Relaxed structures: I41md TaAs(103) on Fm-3m Au(100)

3 cells of TaAs(103) on 10 of Au(100), with [3-1-1] along [010]; the film is strained by +3.9% and +1.3% in the plane and −1.3% along its normal. The learned potential PET-MAD placed the film on the substrate, for up to three pairs of terminations. DFT then relaxed up to 6 Å on each side of the interface, with the rest of the substrate held and the rest of the film rigid, and the same atoms of each slab alone.

The interface (30 As, 60 Au and 30 Ta atoms), relaxed in r2SCAN+rVV10:
120
Lattice="-5.8147 5.8147 0 -8.722 -5.8147 0 0 0 38.4" pbc="T T F"
Au -7.266 -4.367 7.58
Au -10.173 -1.46 7.58
Au -7.266 -1.46 7.58
Au -4.358 -1.46 7.58
Au -10.173 1.448 7.58
Au -7.266 1.448 7.58
Au -4.358 1.448 7.58
Au -1.451 1.448 7.58
Au -7.266 4.355 7.58
Au -4.358 4.355 7.58
Au -8.721 -2.915 9.617
Au -5.814 -2.915 9.617
Au -11.628 -0.007 9.617
Au -8.721 -0.007 9.617
Au -5.814 -0.007 9.617
Au -2.906 -0.007 9.617
Au -8.721 2.9 9.617
Au -5.814 2.9 9.617
Au -2.906 2.9 9.617
Au -5.814 5.807 9.617
Au -10.169 -4.358 11.685
Au -7.262 -4.358 11.685
Au -13.076 -1.451 11.685
Au -10.169 -1.451 11.685
Au -7.262 -1.451 11.685
Au -4.354 -1.451 11.685
Au -10.169 1.457 11.685
Au -7.262 1.457 11.685
Au -4.354 1.457 11.685
Au -7.262 4.364 11.685
Au -8.705 -5.795 13.735
Au -11.622 -2.9 13.74
Au -8.725 -2.91 13.747
Au -5.836 -2.906 13.729
Au -8.731 0.001 13.717
Au -5.82 0.01 13.737
Au -2.911 0.016 13.742
Au -8.725 2.926 13.747
Au -5.796 2.914 13.722
Au -11.636 -0.014 13.753
Au -4.41 -1.433 15.75
Au -10.233 1.44 15.75
Au -7.278 1.498 15.736
Au -10.16 -1.457 15.824
Au -7.326 -1.467 15.773
Au -4.347 1.435 15.805
Au -1.456 1.448 15.77
Au -7.237 4.407 15.772
Au -4.371 4.36 15.801
Au -7.255 -4.36 15.852
Au -8.805 2.962 17.635
Au -5.947 0.004 17.718
Au -0.193 0.121 17.847
Au -2.877 2.833 17.792
Au -8.716 -2.92 17.922
Au -11.646 -0.147 17.876
Au -8.732 0.109 17.922
Au -5.711 2.854 17.933
Au -5.903 -2.823 18.064
Au -3.15 -0.133 18.246
As -10.53 1.066 19.842
As -13.5 -0.885 19.86
As -7.597 2.971 19.852
As -8.671 -1.864 20.233
As -5.735 0.067 20.24
As -2.838 1.974 20.208
Ta -7.202 -4.186 20.256
Ta -4.248 -2.192 20.282
Ta -1.407 -0.302 20.413
Ta -11.13 -1.288 20.901
Ta -8.204 0.613 20.914
Ta -5.274 2.58 20.919
As -8.905 -4.72 22.219
As -6.004 -2.811 22.171
As -3.124 -0.864 22.251
Ta -8.497 -2.18 22.822
Ta -5.602 -0.246 22.831
As -9.922 0.069 22.811
Ta -2.684 1.703 22.823
As -7.012 2.019 22.814
As -4.098 3.96 22.815
Ta -12.419 0.734 23.413
Ta -9.522 2.66 23.413
Ta -6.611 4.603 23.42
As -10.204 -2.766 24.749
As -7.297 -0.828 24.749
As -4.39 1.11 24.749
As -14.116 0.12 25.33
As -11.208 2.058 25.33
As -8.301 3.997 25.33
Ta -9.783 -0.192 25.375
Ta -6.876 1.747 25.375
Ta -3.968 3.685 25.375
Ta -7.885 -3.111 25.95
Ta -4.978 -1.173 25.95
Ta -2.07 0.765 25.95
As -11.459 -0.818 27.302
As -8.552 1.12 27.302
As -5.645 3.058 27.302
As -9.592 -3.691 27.806
As -6.685 -1.753 27.806
As -3.777 0.185 27.806
Ta -13.96 -0.185 27.975
Ta -11.053 1.753 27.975
Ta -8.146 3.691 27.975
Ta -9.182 -1.101 28.672
Ta -6.274 0.837 28.672
Ta -3.367 2.776 28.672
As -7.017 -4.53 30.024
As -4.109 -2.592 30.024
As -1.202 -0.653 30.024
Ta -9.49 -3.949 30.235
Ta -6.582 -2.011 30.235
Ta -3.675 -0.073 30.235
Ta -13.276 -1.22 30.466
Ta -10.368 0.718 30.466
Ta -7.461 2.656 30.466
As -10.769 -1.847 30.806
As -7.862 0.091 30.806
As -4.954 2.03 30.806

The strained slab of I41md TaAs(103) alone (30 As and 30 Ta atoms), relaxed in r2SCAN+rVV10:
60
Lattice="-5.8147 5.8147 0 -8.722 -5.8147 0 0 0 25.6" pbc="T T F"
As -13.527 -0.815 7.227
As -10.62 1.123 7.227
As -7.712 3.062 7.227
As -8.643 -1.927 7.765
As -5.735 0.011 7.765
As -2.828 1.95 7.765
Ta -7.205 -4.219 8.066
Ta -4.298 -2.281 8.066
Ta -1.391 -0.343 8.066
Ta -11.153 -1.273 8.43
Ta -8.246 0.665 8.43
Ta -5.339 2.604 8.43
As -8.976 -4.697 9.849
As -6.068 -2.759 9.849
As -3.161 -0.821 9.849
As -9.966 0.112 10.347
As -7.058 2.05 10.347
As -4.151 3.988 10.347
Ta -8.563 -2.118 10.385
Ta -5.656 -0.18 10.385
Ta -2.749 1.758 10.385
Ta -12.461 0.749 10.989
Ta -9.553 2.687 10.989
Ta -6.646 4.625 10.989
As -10.242 -2.747 12.318
As -7.334 -0.808 12.318
As -4.427 1.13 12.318
Ta -9.82 -0.172 12.944
As -14.153 0.14 12.899
Ta -6.913 1.766 12.944
As -11.245 2.078 12.899
Ta -4.005 3.705 12.944
As -8.338 4.016 12.899
Ta -7.922 -3.091 13.518
Ta -5.015 -1.153 13.518
Ta -2.107 0.785 13.518
As -11.497 -0.799 14.87
As -8.589 1.139 14.87
As -5.682 3.078 14.87
As -9.629 -3.672 15.374
As -6.722 -1.733 15.374
As -3.815 0.205 15.374
Ta -13.997 -0.166 15.543
Ta -11.09 1.773 15.543
Ta -8.183 3.711 15.543
Ta -9.219 -1.081 16.24
Ta -6.311 0.857 16.24
Ta -3.404 2.795 16.24
As -7.054 -4.51 17.592
As -4.146 -2.572 17.592
As -1.239 -0.634 17.592
Ta -9.527 -3.93 17.804
Ta -6.62 -1.991 17.804
Ta -3.712 -0.053 17.804
Ta -13.313 -1.201 18.035
Ta -10.405 0.738 18.035
Ta -7.498 2.676 18.035
As -10.806 -1.827 18.374
As -7.899 0.111 18.374
As -4.992 2.049 18.374
